Relaxed surfaces of GdFeCu2Ni2 (Cmmm)

Miller indices refer to the conventional cell with roughly a = 5.1 Å, b = 8.4 Å, c = 4.0 Å. A slab's termination, or an adsorbate's site, needn't be the most stable one. Unless it was free, the lattice is the bulk crystal's, which may come from another functional.

A (110) slab (6 Cu, 3 Fe, 3 Gd and 6 Ni atoms, net moment 11.3 μB), relaxed in r2SCAN with the first 6 atoms held:
18
Lattice="4.0067 0 0 0 4.9082 0 0 0 26.9697" pbc="T T F"
Cu 0 2.4 12.037
Ni 2.003 1.139 12.759
Fe 2.003 3.594 12.759
Cu 0 4.787 13.481
Gd 0 2.279 14.933
Ni 2.003 4.733 14.933
Cu 0 0.009 7.787
Fe 2.003 1.334 8.432
Ni 2.003 3.873 8.611
Cu 0 2.556 8.955
Gd 0 0.023 10.566
Ni 2.003 2.423 10.576
Cu 0 4.683 16.391
Fe 2.003 0.959 17.119
Ni 2.003 3.464 17.161
Cu 0 2.188 17.818
Ni 2.003 2.029 19.156
Gd 0 4.604 19.248

A (010) slab (6 Cu, 3 Fe, 3 Gd and 6 Ni atoms, net moment 11 μB), relaxed in r2SCAN with the first 6 atoms held:
18
Lattice="4.0067 0 0 0 5.0805 0 0 0 26.5844" pbc="T T F"
Cu 0 2.54 11.89
Ni 2.003 1.27 12.595
Ni 2.003 3.81 12.595
Cu 0 0 13.3
Fe 2.003 0 14.695
Gd 0 2.54 14.695
Cu 0 0 7.809
Ni 2.003 1.203 8.556
Ni 2.003 3.878 8.556
Cu 0 2.54 8.806
Gd 0 0 10.481
Fe 2.003 2.54 10.477
Cu 0 0 16.092
Ni 2.003 1.244 16.834
Ni 2.003 3.836 16.834
Cu 0 2.54 17.518
Gd 0 0 18.842
Fe 2.003 2.54 18.827

A (001) slab (6 Cu, 3 Fe, 3 Gd and 6 Ni atoms, net moment 11.4 μB), relaxed in r2SCAN with the first 6 atoms held:
18
Lattice="4.9082 0 0 -2.2788 4.3471 0 0 0 25.3968" pbc="T T F"
Ni 2.454 0 11.697
Ni -1.139 2.174 11.697
Fe 1.315 2.174 11.697
Gd 0 0 13.7
Cu 2.508 1.452 13.7
Cu 0.121 2.895 13.7
Fe 1.315 2.174 7.58
Ni 2.454 0 7.786
Ni -1.139 2.174 7.786
Gd 0 0 9.581
Cu 2.477 1.471 9.696
Cu 0.153 2.876 9.696
Ni 2.454 0 15.73
Ni -1.139 2.174 15.73
Fe 1.315 2.174 15.72
Gd 0 0 17.371
Cu 2.467 1.476 17.754
Cu 0.162 2.871 17.754

A (131) slab (20 Cu, 10 Fe, 10 Gd and 20 Ni atoms, net moment 37.6 μB), relaxed in r2SCAN:
60
Lattice="6.336 0 0 0.9938 12.9024 0 0 0 25.8376" pbc="T T F"
Ni 6.836 12.585 8.045
Cu 6.352 1.96 8.644
Cu 2.233 6.322 8.704
Cu 6.81 8.327 8.706
Cu 2.78 12.807 8.676
Fe 4.026 0.918 8.775
Fe 4.48 7.407 8.783
Gd 4.894 10.72 8.781
Ni 1.061 4.188 8.898
Gd 4.471 4.287 8.854
Ni 1.515 10.629 8.87
Ni 2.172 2.112 9.764
Ni 2.659 8.531 9.762
Gd 0.005 0.006 10.814
Ni 3.146 0.001 10.803
Cu 4.385 2.178 10.817
Fe 0.25 3.221 10.825
Cu 2.482 4.29 10.842
Ni 3.679 6.436 10.799
Cu 4.881 8.624 10.813
Fe 7.073 9.654 10.813
Cu 2.963 10.725 10.828
Gd 0.538 6.479 10.896
Ni 4.705 4.384 11.865
Ni 5.191 10.831 11.854
Cu 4.47 0.155 12.904
Gd 2.534 2.293 12.919
Ni 5.702 2.293 12.919
Cu 0.598 4.432 12.934
Fe 2.788 5.512 12.933
Cu 4.964 6.601 12.932
Gd 3.031 8.745 12.919
Ni 6.199 8.745 12.919
Cu 1.098 10.888 12.905
Fe 3.273 11.977 12.904
Ni 0.363 0.203 13.973
Ni 0.87 6.658 13.983
Gd 5.523 11.01 14.942
Cu 2.586 0.297 14.996
Fe 4.817 1.365 15.013
Cu 0.683 2.409 15.021
Ni 1.922 4.585 15.035
Gd 5.062 4.581 15.024
Cu 3.098 6.764 15.01
Fe 5.324 7.835 15.025
Cu 1.18 8.865 15.024
Ni 2.383 11.053 15.038
Ni 2.895 2.474 16.074
Ni 3.402 8.958 16.076
Ni 4.007 0.399 16.94
Gd 0.596 0.3 16.984
Ni 4.547 6.86 16.968
Fe 1.041 3.668 17.062
Gd 1.167 6.769 17.057
Cu 5.588 9.162 17.132
Fe 1.581 10.082 17.054
Cu 3.828 11.167 17.134
Cu 5.051 2.627 17.193
Cu 3.281 4.682 17.161
Ni 5.561 4.904 17.793

A (201) slab (10 Cu, 5 Fe, 5 Gd and 10 Ni atoms, net moment 19.1 μB), relaxed in r2SCAN with the first 12 atoms held:
30
Lattice="6.336 0 0 0.7684 6.2892 0 0 0 25.0343" pbc="T T F"
Fe 2.285 2.023 10.908
Ni 4.186 0.902 11.981
Cu 6.43 1.946 11.981
Ni 1.403 4.046 11.981
Gd 4.571 4.046 11.981
Cu 2.711 6.146 11.981
Fe 6.856 6.069 13.053
Gd 2.037 1.803 14.126
Ni 5.205 1.803 14.126
Cu 6.514 3.903 14.126
Ni 2.421 4.948 14.126
Cu 4.665 5.992 14.126
Cu 4.542 0.185 7.702
Cu 0.734 4.486 7.702
Gd 2.337 2.068 7.812
Ni 5.77 2.275 7.807
Ni 2.958 5.452 7.807
Fe 4.812 4.26 8.648
Ni 3.16 0.009 9.819
Cu 4.448 2.121 9.815
Ni 0.392 3.136 9.819
Cu 2.644 4.158 9.815
Gd 7.042 6.234 9.911
Fe 4.35 3.851 15.276
Ni 6.286 2.589 16.156
Ni 3.332 5.925 16.156
Gd 6.668 5.903 16.221
Cu 3.938 1.697 16.3
Cu 2.162 3.703 16.3
Fe 1.698 1.503 17.219

A (021) slab (8 Cu, 4 Fe, 4 Gd and 8 Ni atoms, net moment 15 μB), relaxed in r2SCAN with the first 10 atoms held:
24
Lattice="5.0805 0 0 -2.5402 5.8044 0 0 0 26.4894" pbc="T T F"
Cu 2.54 3.775 11.076
Gd 0 2.766 12.039
Ni -1.27 5.668 12.039
Ni 1.27 5.668 12.039
Cu 2.54 1.757 13.001
Fe 2.54 4.149 13.488
Cu 0 0.736 13.975
Ni 1.27 2.629 14.938
Ni 3.81 2.629 14.938
Gd 0 5.532 14.938
Fe 0 4.242 7.808
Cu 2.54 0.96 8.171
Gd 0 0.115 9.183
Ni 1.257 2.821 9.198
Ni 3.824 2.821 9.198
Cu 0 4.779 10.107
Fe 2.54 1.366 10.584
Cu 2.54 4.521 15.895
Fe 0 1.15 16.372
Cu 0 3.536 16.982
Gd 2.54 2.355 17.676
Ni -1.215 5.521 17.686
Ni 1.215 5.521 17.686
Cu 0 1.485 18.735

A (041) slab (24 Cu, 12 Fe, 12 Gd and 24 Ni atoms, net moment 45.1 μB), relaxed in r2SCAN:
72
Lattice="9.3971 0 0 2.7467 9.7826 0 0 0 26.5395" pbc="T T F"
Gd 9.381 0.013 7.982
Cu 4.783 1.319 8.299
Cu 6.058 6.196 8.334
Fe 2.368 1.928 8.69
Fe 3.715 6.906 8.689
Ni 7.115 2.002 8.81
Cu 9.466 2.789 8.849
Ni 7.63 4.376 8.801
Ni 8.349 6.962 8.801
Ni 9.14 9.271 8.806
Cu 10.729 7.394 8.873
Gd 6.272 8.803 9.507
Gd 4.899 3.893 9.6
Cu 9.687 5.2 9.834
Cu 8.095 0.355 10.318
Ni 1.072 1.021 10.441
Ni 3.137 8.355 10.448
Fe 5.783 1.015 10.497
Ni 1.836 3.444 10.493
Ni 2.522 5.892 10.499
Fe 7.222 5.886 10.502
Cu 3.462 1.643 10.813
Cu 4.877 6.57 10.78
Gd 8.261 3.007 11.367
Gd 9.584 7.812 11.396
Cu 4.924 9.177 11.964
Cu 3.542 4.278 12.065
Ni 4.533 0.037 12.333
Ni 5.208 2.499 12.348
Ni 5.892 4.942 12.345
Fe 10.575 4.947 12.271
Ni 6.595 7.387 12.332
Fe 9.258 0.04 12.377
Cu 6.901 0.704 12.647
Cu 8.247 5.594 12.7
Gd 2.221 2.008 13.286
Gd 3.605 6.91 13.253
Cu 6.977 3.324 13.839
Cu 8.322 8.214 13.893
Ni 8.628 1.531 14.207
Ni 9.332 3.976 14.194
Ni 10.016 6.419 14.192
Fe 5.965 8.878 14.163
Ni 10.69 8.881 14.206
Fe 4.649 3.971 14.269
Cu 2.284 4.64 14.474
Cu 3.649 9.524 14.575
Gd 5.639 1.106 15.144
Gd 6.962 5.911 15.172
Cu 2.365 7.275 15.726
Cu 0.95 2.348 15.76
Ni 3.304 3.026 16.04
Fe 8.002 3.032 16.038
Ni 3.99 5.474 16.047
Fe 9.44 7.903 16.043
Ni 2.69 0.563 16.091
Ni 4.754 7.897 16.099
Cu 7.128 8.563 16.222
Cu 5.537 3.718 16.706
Gd 10.324 5.025 16.94
Gd 8.952 0.115 17.033
Cu 4.494 1.524 17.666
Ni 6.874 1.955 17.739
Ni 7.594 4.542 17.738
Cu 5.757 6.129 17.691
Ni 8.108 6.916 17.73
Ni 8.831 9.43 17.734
Fe 3.458 6.99 17.849
Fe 2.111 2.012 17.85
Cu 9.165 2.722 18.205
Cu 10.441 7.599 18.24
Gd 5.842 8.905 18.558

A (111) slab (8 Cu, 4 Fe, 4 Gd and 8 Ni atoms, net moment 15.2 μB), relaxed in r2SCAN with the first 8 atoms held:
24
Lattice="4.9082 0 0 2.2788 5.912 0 0 0 26.1809" pbc="T T F"
Ni 2.454 1.358 11.125
Cu 2.4 3.783 11.615
Gd 4.908 2.715 12.599
Fe 3.594 5.671 12.599
Ni 6.048 5.671 12.599
Cu 2.508 1.648 13.582
Ni 2.454 4.073 14.072
Cu 5.029 0.586 14.561
Cu 4.928 2.11 7.752
Ni 4.737 4.536 8.344
Cu 2.374 1.094 8.531
Fe 3.546 2.952 9.581
Gd 4.893 0.065 9.734
Ni 6.045 2.959 9.684
Cu 4.769 4.825 10.682
Fe 1.312 2.479 15.542
Gd 4.911 5.414 15.52
Ni 3.766 2.482 15.559
Cu 2.503 4.364 16.533
Ni 5.095 0.936 17.053
Cu 5.072 3.353 17.539
Gd 2.625 2.015 18.282
Ni 3.911 5.293 18.273
Fe 6.328 5.279 18.472

A (221) slab (24 Cu, 12 Fe, 12 Gd and 24 Ni atoms, net moment 45.2 μB), relaxed in r2SCAN:
72
Lattice="4.9082 0 0 -0.3505 18.2332 0 0 0 26.8433" pbc="T T F"
Gd 4.866 0.484 7.954
Cu 2.391 4.03 8.377
Cu -0.246 13.24 8.388
Fe 3.567 6.202 8.645
Fe 0.933 15.374 8.632
Ni 2.413 1.7 8.785
Ni 1.043 6.131 8.825
Ni -0.143 10.848 8.77
Ni 3.361 15.375 8.789
Cu 0.005 8.351 8.943
Cu 2.134 17.484 8.939
Gd 2.255 12.737 9.645
Gd -0.019 3.659 9.737
Cu 2.357 7.802 10.014
Cu -0.228 16.871 10.184
Fe 3.561 9.835 10.462
Ni 1.126 9.858 10.548
Fe 1.314 0.713 10.613
Ni 3.773 0.713 10.588
Ni 2.469 5.276 10.573
Ni -0.167 14.411 10.557
Cu 2.505 2.82 10.945
Cu -0.146 11.954 10.889
Gd -0.017 7.07 11.462
Gd 2.278 16.158 11.504
Cu 2.416 11.253 12.12
Cu 0.121 2.134 12.207
Ni 2.46 8.78 12.385
Fe 1.319 4.246 12.514
Ni 3.775 4.244 12.514
Ni 1.148 13.363 12.456
Fe 3.595 13.371 12.469
Ni -0.174 17.91 12.482
Cu 2.509 6.333 12.796
Cu -0.116 15.461 12.796
Gd 0.005 10.541 13.368
Gd 2.625 1.473 13.475
Cu 0.12 5.681 14.047
Cu 2.395 14.787 14.047
Fe 1.31 7.769 14.329
Ni 3.763 7.771 14.329
Ni 2.453 12.338 14.362
Ni 1.131 16.885 14.387
Fe 3.592 16.877 14.375
Ni 0.169 3.235 14.458
Cu 2.509 9.881 14.636
Cu 0.213 0.762 14.723
Gd 0.001 14.09 15.339
Gd 2.646 4.944 15.381
Cu 0.124 9.195 15.898
Cu 2.775 0.061 15.954
Fe 1.315 11.302 16.23
Ni 1.503 2.156 16.295
Ni 0.16 6.738 16.27
Ni 3.765 11.302 16.256
Ni 2.446 15.837 16.286
Fe 3.977 2.18 16.381
Cu 2.506 13.377 16.659
Cu 0.272 4.213 16.829
Gd 2.648 8.356 17.107
Gd 0.024 17.511 17.199
Cu 2.625 3.664 17.9
Cu 0.145 12.764 17.904
Ni 1.586 5.884 18.018
Ni 2.773 1.166 18.074
Ni 0.216 10.315 18.058
Ni 3.826 14.873 18.055
Fe 3.971 5.812 18.198
Fe 1.346 14.874 18.211
Cu 0.238 7.985 18.466
Cu 2.525 17.008 18.455
Gd 2.672 11.53 18.889

A (100) slab (20 Cu, 10 Fe, 10 Gd and 20 Ni atoms, net moment 38.7 μB), relaxed in r2SCAN:
60
Lattice="8.0134 0 0 0 8.3995 0 0 0 28.0812" pbc="T T F"
Ni 6.01 1.95 7.957
Ni 6.01 6.449 7.957
Fe 6.01 4.2 8.912
Gd 4.118 0 8.986
Gd 7.902 0 8.986
Cu 0.021 2.854 8.971
Cu 3.986 2.854 8.971
Cu 0.021 5.546 8.971
Cu 3.986 5.546 8.971
Fe 2.003 4.2 9.071
Ni 2.003 2.112 10.211
Ni 6.01 2.078 10.25
Ni 2.003 6.287 10.211
Ni 6.01 6.321 10.25
Fe 2.003 0 11.426
Fe 6.01 0 11.529
Cu 0.006 1.39 11.5
Cu 4.001 1.39 11.5
Gd 4.011 4.2 11.509
Gd 8.009 4.2 11.509
Cu 0.006 7.009 11.5
Cu 4.001 7.009 11.5
Ni 2.003 2.095 12.766
Ni 6.01 2.096 12.783
Ni 2.003 6.304 12.766
Ni 6.01 6.303 12.783
Gd 0 0 14.041
Gd 4.007 0 14.041
Cu 0 2.802 14.041
Cu 4.007 2.802 14.041
Fe 2.003 4.2 14.03
Cu 0 5.598 14.041
Cu 4.007 5.598 14.041
Fe 6.01 4.2 14.051
Ni 2.003 2.096 15.299
Ni 6.01 2.095 15.315
Ni 2.003 6.303 15.299
Ni 6.01 6.304 15.315
Fe 2.003 0 16.552
Cu 4.012 1.39 16.581
Cu 8.008 1.39 16.581
Gd 0.004 4.2 16.572
Gd 4.003 4.2 16.572
Cu 4.012 7.009 16.581
Cu 8.008 7.009 16.581
Fe 6.01 0 16.655
Ni 2.003 2.078 17.831
Ni 2.003 6.321 17.831
Ni 6.01 2.112 17.87
Ni 6.01 6.287 17.87
Fe 6.01 4.2 19.01
Gd 0.111 0 19.095
Gd 3.895 0 19.095
Cu 4.027 2.854 19.11
Cu 7.993 2.854 19.11
Cu 4.027 5.546 19.11
Cu 7.993 5.546 19.11
Fe 2.003 4.2 19.169
Ni 2.003 1.95 20.124
Ni 2.003 6.449 20.124

A (130) slab (20 Cu, 10 Fe, 10 Gd and 20 Ni atoms, net moment 38.1 μB), relaxed in r2SCAN:
60
Lattice="8.0134 0 0 0 8.7013 0 0 0 27.6406" pbc="T T F"
Fe 6.01 2.294 7.799
Ni 6.01 6.651 7.962
Cu 0.074 2.957 8.888
Cu 3.933 2.957 8.888
Cu 0.038 5.657 8.857
Cu 3.969 5.657 8.857
Ni 6.01 4.341 9.005
Gd 4.12 8.684 8.956
Gd 7.9 8.684 8.956
Ni 2.003 4.315 9.194
Ni 6.01 2.088 10.103
Fe 2.003 6.457 10.144
Ni 2.003 2.128 10.152
Fe 6.01 6.467 10.173
Ni 2.003 8.595 11.285
Ni 6.01 8.597 11.345
Cu 0.001 1.346 11.358
Cu 4.006 1.346 11.358
Gd 4.015 4.251 11.386
Gd 8.005 4.251 11.386
Cu 0.007 7.154 11.367
Cu 4 7.154 11.367
Fe 2.003 2.016 12.581
Fe 6.01 2.024 12.576
Ni 2.003 6.388 12.601
Ni 6.01 6.379 12.605
Cu 4.008 2.69 13.809
Cu 8.012 2.69 13.809
Ni 2.003 4.15 13.818
Ni 6.01 4.155 13.822
Cu 0.001 5.616 13.832
Cu 4.005 5.616 13.832
Gd 0 8.504 13.82
Gd 4.007 8.504 13.82
Ni 2.003 1.927 15.036
Ni 6.01 1.917 15.04
Fe 2.003 6.281 15.064
Fe 6.01 6.29 15.06
Cu 4.013 1.152 16.273
Cu 8.007 1.152 16.273
Gd 0.009 4.055 16.255
Gd 3.998 4.055 16.255
Cu -0.001 6.959 16.282
Cu 4.007 6.959 16.282
Ni 2.003 8.41 16.296
Ni 6.01 8.412 16.355
Fe 2.003 1.839 17.467
Fe 6.01 1.849 17.496
Ni 2.003 6.217 17.537
Ni 6.01 6.177 17.489
Ni 6.01 3.991 18.446
Ni 2.003 3.965 18.635
Gd 0.113 8.323 18.685
Gd 3.894 8.323 18.685
Cu 4.044 2.649 18.783
Cu 7.976 2.649 18.783
Cu 4.081 5.349 18.752
Cu 7.939 5.349 18.752
Ni 2.003 1.655 19.679
Fe 2.003 6.012 19.841
